Relaxed surfaces of Ni3Sn (P63/mmc)

Miller indices refer to the conventional cell with roughly a = 5.2 Å, c = 4.2 Å. A slab's termination, or an adsorbate's site, needn't be the most stable one. Unless it was free, the lattice is the bulk crystal's, which may come from another functional.

A (10-10) slab with CO2H added as an adsorbate (CHNi24O2Sn8), relaxed in RPBE with the first 16 atoms held:
36
Lattice="4.2945 5.3616 0 -4.2945 5.3616 0 0 0 22.0188" pbc="T T F"
Sn 1.074 2.681 5.844
Sn 1.074 8.042 5.844
Ni -3.221 5.362 6.163
Ni 1.074 5.362 6.163
Ni -1.074 4.094 6.683
Ni 3.221 4.094 6.683
Ni -1.074 6.629 6.683
Ni 3.221 6.629 6.683
Ni -3.221 4.045 8.22
Ni 1.074 4.045 8.22
Ni -3.221 6.678 8.22
Ni 1.074 6.678 8.22
Ni -1.074 5.362 8.915
Ni 3.221 5.362 8.915
Sn -1.074 2.681 8.965
Sn -1.074 8.042 8.965
Ni 1.063 2.685 10.602
Sn -3.223 5.364 10.561
Sn 1.076 5.364 10.561
Ni 1.085 8.047 10.602
Ni -1.074 1.397 11.349
Ni -1.074 3.971 11.339
Ni -1.074 6.723 11.271
Ni -1.074 9.347 11.264
Ni 1.064 1.424 12.83
Ni 1.084 3.967 12.838
Ni 1.083 6.786 12.83
Ni 1.064 9.329 12.838
Ni -1.074 8.045 13.324
Ni -1.074 2.717 13.549
Sn 3.221 5.326 13.694
Sn -1.074 5.397 13.655
C -1.074 2.283 15.401
O 3.221 6.455 15.834
O -1.074 3.265 16.345
H -1.074 2.818 17.222

A (10-10) slab with CO2H added as an adsorbate (CHNi24O2Sn8), relaxed in RPBE with the first 16 atoms held:
36
Lattice="4.2945 5.3616 0 -4.2945 5.3616 0 0 0 22.0188" pbc="T T F"
Sn 1.074 2.681 5.844
Sn 1.074 8.042 5.844
Ni -3.221 5.362 6.163
Ni 1.074 5.362 6.163
Ni -1.074 4.094 6.683
Ni 3.221 4.094 6.683
Ni -1.074 6.629 6.683
Ni 3.221 6.629 6.683
Ni -3.221 4.045 8.22
Ni 1.074 4.045 8.22
Ni -3.221 6.678 8.22
Ni 1.074 6.678 8.22
Ni -1.074 5.362 8.915
Ni 3.221 5.362 8.915
Sn -1.074 2.681 8.965
Sn -1.074 8.042 8.965
Ni 1.082 2.681 10.593
Sn -3.222 5.36 10.558
Sn 1.073 5.364 10.558
Ni 1.066 8.042 10.603
Ni -1.075 1.365 11.283
Ni -1.075 3.997 11.283
Ni -1.074 6.761 11.343
Ni -1.074 9.324 11.343
Ni 1.084 1.416 12.815
Ni 1.084 3.945 12.815
Ni 1.076 6.775 12.838
Ni 1.076 9.31 12.838
Ni -1.067 2.681 13.345
Ni -1.04 8.042 13.593
Sn -1.067 5.336 13.66
Sn 3.228 5.387 13.66
H 0.913 8.042 15.415
C -0.983 8.042 15.525
O 0.241 8.042 16.132
O -2.006 8.042 16.172

A (10-10) slab with CO2H added as an adsorbate (CHNi24O2Sn8), relaxed in RPBE with the first 16 atoms held:
36
Lattice="4.2945 5.3616 0 -4.2945 5.3616 0 0 0 22.0188" pbc="T T F"
Sn 1.074 2.681 5.844
Sn 1.074 8.042 5.844
Ni -3.221 5.362 6.163
Ni 1.074 5.362 6.163
Ni -1.074 4.094 6.683
Ni 3.221 4.094 6.683
Ni -1.074 6.629 6.683
Ni 3.221 6.629 6.683
Ni -3.221 4.045 8.22
Ni 1.074 4.045 8.22
Ni -3.221 6.678 8.22
Ni 1.074 6.678 8.22
Ni -1.074 5.362 8.915
Ni 3.221 5.362 8.915
Sn -1.074 2.681 8.965
Sn -1.074 8.042 8.965
Ni 1.082 2.687 10.595
Sn -3.222 5.364 10.554
Sn 1.075 5.364 10.554
Ni 1.065 8.049 10.595
Ni -1.074 1.362 11.263
Ni -1.074 3.999 11.261
Ni -1.074 6.764 11.353
Ni -1.074 9.313 11.372
Ni 1.081 1.429 12.815
Ni 1.058 3.981 12.828
Ni 1.067 6.79 12.815
Ni 1.089 9.342 12.828
Ni -1.074 2.706 13.307
Sn 3.221 5.421 13.64
Ni -1.074 8.053 13.562
Sn -1.074 5.35 13.72
O -1.074 8.026 15.546
O -1.074 5.776 15.969
C -1.074 7.006 16.3
H -1.074 7.213 17.389

A (10-10) slab with CO2H added as an adsorbate (CHNi24O2Sn8), relaxed in RPBE with the first 16 atoms held:
36
Lattice="4.2945 5.3616 0 -4.2945 5.3616 0 0 0 22.0188" pbc="T T F"
Sn 1.074 2.681 5.844
Sn 1.074 8.042 5.844
Ni -3.221 5.362 6.163
Ni 1.074 5.362 6.163
Ni -1.074 4.094 6.683
Ni 3.221 4.094 6.683
Ni -1.074 6.629 6.683
Ni 3.221 6.629 6.683
Ni -3.221 4.045 8.22
Ni 1.074 4.045 8.22
Ni -3.221 6.678 8.22
Ni 1.074 6.678 8.22
Ni -1.074 5.362 8.915
Ni 3.221 5.362 8.915
Sn -1.074 2.681 8.965
Sn -1.074 8.042 8.965
Sn -3.221 5.349 10.548
Sn 1.074 5.374 10.548
Ni 1.074 2.681 10.552
Ni 1.074 8.042 10.602
Ni -1.084 1.416 11.342
Ni -1.084 3.945 11.342
Ni -1.063 6.778 11.342
Ni -1.063 9.307 11.342
Ni 1.074 1.394 12.733
Ni 1.074 3.967 12.733
Ni 1.074 6.799 12.844
Ni 1.074 9.286 12.844
Ni -0.893 2.681 13.604
Sn -1.074 5.362 13.607
Sn 3.221 5.362 13.607
Ni -1.255 8.042 13.604
O -0.084 2.681 15.447
O -2.063 8.042 15.447
C 1.074 2.681 15.974
H 1.074 2.681 17.084
